Relaxed structures: MnPd2Ga

Films of MnPd2Ga with (100) faces were cut to different thicknesses. Each has the bulk's composition, and bare surfaces. Indices refer to the conventional cell of the ordered crystal (I4/mmm). On the tetragonal axes of the simpler crystal in which Mn and Ga aren't told apart, (100) is of the type {110}. The in-plane lattice was held at the bulk's, and all atoms relaxed.

The (100) surface of MnPd2Ga (I4/mmm), 4.0 Å film, spin-polarized, relaxed in r2SCAN:
8
Lattice="7.1551 0 0 0 4.0314 0 0 0 14.9773" pbc="T T F"
Mn 3.578 2.016 6.33
Pd 1.572 0 6.552
Pd 5.583 0 6.552
Ga 0 2.016 6.56
Ga 3.578 0 8.417
Pd 2.006 2.016 8.425
Pd 5.149 2.016 8.425
Mn 0 0 8.648

The (100) surface of MnPd2Ga (I4/mmm), 4.0 Å film, spin-polarized, relaxed in PBEsol:
8
Lattice="7.1886 0 0 0 3.9547 0 0 0 14.9773" pbc="T T F"
Mn 3.594 1.977 6.38
Pd 1.604 0 6.55
Pd 5.584 0 6.55
Ga 0 1.977 6.557
Ga 3.594 0 8.42
Pd 1.99 1.977 8.427
Pd 5.198 1.977 8.427
Mn 0 0 8.597

The (100) surface of MnPd2Ga (I4/mmm), 5.9 Å film, spin-polarized, relaxed in r2SCAN:
12
Lattice="7.1551 0 0 0 4.0314 0 0 0 16.9547" pbc="T T F"
Mn 3.578 2.016 6.347
Ga 0 2.016 6.434
Pd 1.648 0 6.511
Pd 5.507 0 6.511
Mn 0 0 8.477
Ga 3.578 0 8.477
Pd 1.919 2.016 8.477
Pd 5.236 2.016 8.477
Pd 1.648 0 10.444
Pd 5.507 0 10.444
Ga 0 2.016 10.521
Mn 3.578 2.016 10.607

The (100) surface of MnPd2Ga (I4/mmm), 5.9 Å film, spin-polarized, relaxed in PBEsol:
12
Lattice="7.1886 0 0 0 3.9547 0 0 0 16.9547" pbc="T T F"
Mn 3.594 1.977 6.395
Pd 1.699 0 6.547
Pd 5.49 0 6.547
Ga 0 1.977 6.513
Mn 0 0 8.477
Ga 3.594 0 8.477
Pd 1.892 1.977 8.477
Pd 5.296 1.977 8.477
Pd 1.699 0 10.408
Pd 5.49 0 10.408
Ga 0 1.977 10.441
Mn 3.594 1.977 10.56

The (100) surface of MnPd2Ga (I4/mmm), 7.9 Å film, spin-polarized, relaxed in r2SCAN:
16
Lattice="7.1551 0 0 0 4.0314 0 0 0 18.932" pbc="T T F"
Mn 3.578 2.016 6.347
Ga 0 2.016 6.35
Pd 1.615 0 6.47
Pd 5.54 0 6.47
Ga 3.578 0 8.338
Mn 0 0 8.481
Pd 1.846 2.016 8.452
Pd 5.309 2.016 8.452
Pd 1.732 0 10.48
Pd 5.424 0 10.48
Mn 3.578 2.016 10.451
Ga 0 2.016 10.594
Pd 1.963 2.016 12.462
Pd 5.192 2.016 12.462
Mn 0 0 12.585
Ga 3.578 0 12.582

The (100) surface of MnPd2Ga (I4/mmm), 7.9 Å film, spin-polarized, relaxed in PBEsol:
16
Lattice="7.1886 0 0 0 3.9547 0 0 0 18.932" pbc="T T F"
Mn 3.594 1.977 6.418
Pd 1.686 0 6.524
Pd 5.503 0 6.524
Ga 0 1.977 6.464
Ga 3.594 0 8.409
Mn 0 0 8.467
Pd 1.85 1.977 8.48
Pd 5.339 1.977 8.48
Pd 1.745 0 10.452
Pd 5.444 0 10.452
Ga 0 1.977 10.523
Mn 3.594 1.977 10.465
Pd 1.909 1.977 12.408
Pd 5.28 1.977 12.408
Mn 0 0 12.514
Ga 3.594 0 12.468
